Relaxed point defects in MoO3 (P21/c)

Each is one defect in a periodic cell, named by the atoms that it adds and removes. Nearby atoms may have rearranged, and its site needn't be the most stable one. Unless it was free, the lattice is the bulk crystal's, which may come from another functional.

As in place of one Mo atom (AsMo15O48, charge -1), loosely relaxed in r2SCAN:
64
Lattice="7.1919 -7.6202 0.0009 -7.1919 -7.6202 -0.0009 7.0401 0 -7.8251" pbc="T T T"
O 12.711 -7.834 -7.808
O 8.427 -4.129 -7.813
O 5.556 -7.879 -7.741
O 5.586 -3.189 -7.687
O 3.438 -11.702 -6.249
O 1.912 -9.579 -6.186
O 9.144 -9.591 -6.196
Mo 1.695 -7.856 -6.203
Mo 8.889 -7.874 -6.199
O 3.467 -7.312 -6.162
Mo 5.258 -11.086 -6.089
O 10.662 -7.337 -6.147
O 5.63 -5.613 -6.109
O 3.514 -4.087 -6.066
O 5.579 -13.278 -6.023
Mo 5.308 -3.428 -6.048
O 7.121 -11.11 -5.768
O 4.955 -9.418 -5.728
Mo 1.718 -11.69 -5.561
O -0.122 -7.893 -5.552
Mo 5.33 -7.254 -5.615
O 1.418 -5.776 -5.6
O 8.625 -5.783 -5.581
Mo 1.707 -4.062 -5.572
O 7.084 -7.892 -5.537
Mo -1.887 -7.299 -5.531
O 7.108 -3.501 -5.478
O 4.937 -1.806 -5.493
O 4.997 -11.532 -4.088
O 2.032 -7.953 -3.955
O 9.21 -7.991 -3.956
O 2.117 -11.355 -3.915
O 5.02 -7.118 -3.934
O 1.873 -3.708 -3.896
O -2.179 -7.186 -3.848
O 5.089 -4.095 -3.835
As 5.33 -10.93 -2.548
O 5.641 -9.265 -2.501
Mo 1.709 -7.935 -2.267
Mo 8.907 -7.935 -2.265
O -0.069 -7.504 -2.27
O 2.202 -13.418 -2.153
O -1.651 -9.603 -2.245
O 7.208 -7.248 -2.241
O -0.334 -4.032 -2.19
Mo 5.347 -3.704 -2.182
O 0.07 -11.729 -2.147
O 1.822 -5.754 -2.118
O 1.604 -9.631 -1.871
O 1.35 -1.982 -1.868
Mo 1.902 -11.75 -1.746
O 3.816 -11.131 -1.727
O -3.661 -8.038 -1.656
O 3.534 -7.776 -1.672
Mo 1.614 -4.076 -1.691
O 3.436 -3.649 -1.7
Mo -1.883 -7.484 -1.56
Mo 5.349 -7.46 -1.626
O 5.192 -5.694 -1.569
O -2.124 -5.82 -1.452
O 1.74 -11.789 -0.038
O -1.584 -11.11 -0.003
O -5.692 -7.523 -0.03
O 1.483 -7.545 -0.025

As in place of one Mo atom (AsMo15O48, charge +1), loosely relaxed in r2SCAN:
64
Lattice="7.1919 -7.6202 0.0009 -7.1919 -7.6202 -0.0009 7.0401 0 -7.8251" pbc="T T T"
O 8.567 -11.806 -7.762
O 5.535 -11.167 -7.782
O 12.737 -7.823 -7.797
O 8.54 -4.158 -7.771
O 5.527 -3.317 -7.775
O 5.473 -7.725 -7.727
O 10.693 -7.409 -6.359
O 9.063 -9.601 -6.166
Mo 1.636 -7.914 -6.194
Mo 8.884 -7.88 -6.234
O 3.491 -11.749 -6.111
Mo 5.275 -11.139 -6.084
O 1.925 -9.632 -6.143
O 3.512 -4.018 -6.124
Mo 5.284 -3.468 -6.098
As 12.46 -7.629 -6.036
O 3.48 -7.384 -6.035
O 5.547 -5.594 -5.971
O 5.609 -13.433 -5.887
O 4.992 -9.486 -5.69
O -0.171 -7.964 -5.727
O 7.041 -7.864 -5.609
O 1.482 -5.816 -5.57
O 8.641 -5.807 -5.596
O 7.064 -3.524 -5.581
O 4.944 -1.719 -5.592
Mo 1.717 -11.712 -5.532
O 7.091 -11.217 -5.546
Mo 5.281 -7.266 -5.548
Mo 1.692 -4.098 -5.519
O -2.066 -6.58 -4.604
O 9.141 -7.953 -4.004
O 5.033 -11.567 -3.905
O 1.987 -11.389 -3.869
O 1.945 -7.997 -3.93
O 5.041 -3.865 -3.874
O 2.025 -3.781 -3.863
O 5.065 -7.213 -3.818
Mo 5.338 -11.17 -2.265
O 5.566 -9.448 -2.305
Mo 8.951 -7.91 -2.3
O -0.115 -7.355 -2.334
O -0.046 -11.73 -2.16
Mo -1.834 -11.151 -2.218
O -1.572 -9.451 -2.187
Mo 1.689 -7.935 -2.239
O 7.164 -7.367 -2.211
O -0.047 -4.03 -2.165
O 2.069 -13.429 -2.055
O -3.513 -7.832 -1.977
O 2.022 -5.812 -2.049
O 1.553 -1.96 -1.881
O 1.45 -9.602 -1.831
O 3.565 -7.89 -1.713
Mo 5.327 -7.382 -1.711
Mo 1.769 -11.767 -1.632
O 3.551 -11.147 -1.636
O 5.118 -5.685 -1.614
Mo 1.776 -4.136 -1.638
O 3.564 -3.566 -1.605
Mo -1.812 -7.316 -1.541
O -2.027 -5.596 -1.532
O -5.549 -7.595 -0.051
O 1.435 -7.572 -0.061

As in place of one Mo atom (AsMo15O48, charge +3), loosely relaxed in r2SCAN:
64
Lattice="7.1919 -7.6202 0.0009 -7.1919 -7.6202 -0.0009 7.0401 0 -7.8251" pbc="T T T"
O 8.522 -4.183 -7.803
O 5.602 -3.228 -7.797
O 12.666 -7.631 -7.704
O 3.481 -11.588 -6.292
Mo 5.218 -10.987 -6.303
O 1.842 -9.567 -6.177
O 9.069 -9.609 -6.165
Mo 8.881 -7.876 -6.184
Mo 1.663 -7.846 -6.217
O 3.457 -7.35 -6.15
O 5.559 -5.609 -6.174
O 3.518 -3.996 -6.118
O 5.512 -13.12 -6.03
O 10.685 -7.388 -5.992
Mo 5.221 -3.448 -5.932
O 4.973 -9.382 -5.703
O 7.025 -11.129 -5.622
O -0.141 -7.776 -5.556
O 7.079 -7.817 -5.635
Mo 5.285 -7.227 -5.587
O 8.717 -5.757 -5.572
O 1.463 -5.728 -5.633
Mo 5.303 -14.764 -5.505
Mo 1.694 -11.662 -5.536
Mo 1.602 -4.01 -5.534
O 7.091 -3.556 -5.547
O 5.012 -1.812 -5.523
O 5.019 -11.515 -4.063
O 2.118 -11.339 -3.894
O 1.995 -7.954 -3.941
O 9.098 -8.009 -3.898
O 5.067 -7 -3.919
O 5.046 -4 -3.943
O 1.909 -3.742 -3.87
O -2.101 -7.006 -3.8
O 5.261 -10.634 -3.203
O -1.693 -9.436 -2.413
O -0.009 -11.581 -2.264
Mo 5.373 -3.561 -2.285
Mo 1.879 -7.94 -2.245
O 6.991 -7.615 -2.234
O -0.021 -7.446 -2.187
O -0.215 -4.08 -2.169
Mo 1.763 -0.376 -2.202
O 1.955 -13.431 -2.104
O 2.002 -5.81 -2.087
O 1.633 -9.608 -1.852
O 3.757 -7.971 -1.856
O 1.483 -2.044 -1.809
Mo 1.81 -11.754 -1.705
O -3.635 -7.896 -1.739
Mo 1.771 -4.128 -1.654
O 3.533 -3.584 -1.694
O 3.706 -11.225 -1.596
Mo -1.754 -7.54 -1.647
Mo 5.396 -7.189 -1.515
O 5.203 -5.464 -1.465
As -1.797 -4.046 -1.432
O -2.068 -5.722 -1.283
O -1.478 -10.817 -0.154
O -5.713 -7.534 -0.056
O 1.55 -11.765 -0.022
O -1.509 -7.952 -0.029
O 1.667 -7.549 -0.041

As in place of one Mo atom (AsMo15O48, atomic moments summing to 0.8 μB), loosely relaxed in r2SCAN:
64
Lattice="7.1919 -7.6202 0.0009 -7.1919 -7.6202 -0.0009 7.0401 0 -7.8251" pbc="T T T"
O 8.561 -11.829 -7.774
O 1.291 -7.502 -7.823
O 8.53 -4.234 -7.774
O 5.573 -3.314 -7.808
O 3.493 -11.674 -6.19
O 1.762 -9.593 -6.191
O 9.053 -9.592 -6.165
Mo 1.607 -7.857 -6.176
Mo 8.921 -7.857 -6.165
O 3.446 -7.447 -6.195
O 3.515 -3.938 -6.178
Mo 5.278 -11.119 -6.149
O 10.784 -7.375 -6.079
O 5.489 -5.578 -6.135
Mo 5.296 -3.454 -6.135
O 5.437 -13.43 -6.042
O 5.065 -9.449 -5.749
O 7.097 -7.79 -5.676
Mo 5.276 -7.266 -5.703
O 7.071 -11.328 -5.576
O 7.072 -3.618 -5.554
O 5.078 -1.727 -5.604
Mo 1.711 -11.689 -5.536
O -0.208 -7.689 -5.54
O 1.612 -5.786 -5.515
O 8.738 -5.795 -5.507
Mo 1.712 -4.058 -5.531
As -1.958 -7.52 -5.426
O 5.002 -11.51 -3.952
O 1.968 -8.044 -3.974
O 5.045 -7.182 -4.016
O 2.041 -11.3 -3.902
O 9.199 -8.043 -3.933
O 5.012 -3.92 -3.928
O 2.016 -3.67 -3.892
O -2.21 -7.331 -3.769
Mo 5.351 -11.165 -2.307
O 5.592 -9.446 -2.312
Mo 1.751 -7.949 -2.267
O 7.161 -7.323 -2.282
Mo 5.354 -3.584 -2.27
O -0.036 -11.709 -2.225
O -1.61 -9.496 -2.247
O 0.009 -7.317 -2.224
O -0.058 -4.082 -2.218
Mo 1.746 -0.341 -2.235
O 2.064 -13.391 -2.114
O 2.074 -5.773 -2.132
O 1.454 -9.605 -1.807
O 3.577 -7.889 -1.79
Mo -1.852 -7.323 -1.757
O 1.435 -1.997 -1.791
Mo 1.781 -11.746 -1.646
O 3.563 -11.144 -1.633
O -3.683 -7.867 -1.647
Mo 5.379 -7.365 -1.646
O -2.066 -5.598 -1.645
O 5.132 -5.634 -1.604
Mo 1.778 -4.134 -1.642
O 3.541 -3.539 -1.621
O -1.541 -7.72 -0.091
O -1.473 -11.078 -0.009
O 5.67 -7.792 -0.036
O 1.653 -7.502 -0.001

As in place of one Mo atom (AsMo15O48, charge +2, atomic moments summing to 0.9 μB), loosely relaxed in r2SCAN:
64
Lattice="7.1919 -7.6202 0.0009 -7.1919 -7.6202 -0.0009 7.0401 0 -7.8251" pbc="T T T"
O 8.555 -11.785 -7.803
O 8.624 -4.189 -7.783
O 12.647 -7.616 -7.702
O 3.488 -11.639 -6.179
Mo 5.229 -10.988 -6.222
O 1.879 -9.575 -6.157
Mo 1.67 -7.858 -6.203
Mo 8.89 -7.876 -6.17
O 5.575 -5.616 -6.19
O 9.123 -9.596 -6.147
O 3.454 -7.333 -6.133
O 3.522 -4.034 -6.131
O 5.564 -13.126 -6.006
O 10.679 -7.333 -5.978
Mo 5.231 -3.439 -6.014
O 4.955 -9.372 -5.66
O 7.058 -11.093 -5.647
O -0.144 -7.82 -5.566
O 7.073 -7.85 -5.647
Mo 5.292 -7.227 -5.592
O 8.662 -5.77 -5.557
O 1.434 -5.748 -5.628
O 7.076 -3.527 -5.647
O 4.977 -1.807 -5.602
Mo 5.312 -14.77 -5.519
Mo 1.696 -11.678 -5.532
Mo 1.614 -4.031 -5.547
O 4.991 -11.508 -3.993
O 5.078 -3.95 -3.978
O 2.01 -11.35 -3.877
O 1.978 -7.959 -3.934
O 9.088 -8.014 -3.898
O 5.082 -6.988 -3.922
O 1.91 -3.767 -3.879
O -2.087 -7.042 -3.811
O 5.367 -10.548 -3.144
O -1.645 -9.402 -2.398
Mo 5.341 -3.53 -2.304
O -0.048 -11.592 -2.199
Mo 1.883 -7.945 -2.232
O 6.984 -7.63 -2.223
O -0.004 -7.392 -2.155
Mo 1.765 -0.392 -2.197
O 1.916 -13.46 -2.08
O 2.118 -5.841 -2.066
O -0.124 -4.265 -2.044
O 3.769 -8.034 -1.868
O 1.597 -9.601 -1.833
O -3.639 -7.916 -1.751
O 3.545 -3.545 -1.756
O 1.468 -2.06 -1.811
Mo 1.792 -11.778 -1.665
Mo -1.751 -7.511 -1.657
Mo 1.742 -4.175 -1.654
O 3.622 -11.302 -1.578
As -1.82 -4.001 -1.558
Mo 5.383 -7.199 -1.527
O 5.163 -5.483 -1.505
O -2.107 -5.697 -1.386
O -1.554 -10.834 -0.089
O -1.494 -3.213 -0.061
O -1.537 -7.9 -0.023
O -5.706 -7.56 -0.045
O 1.681 -7.555 -0.031
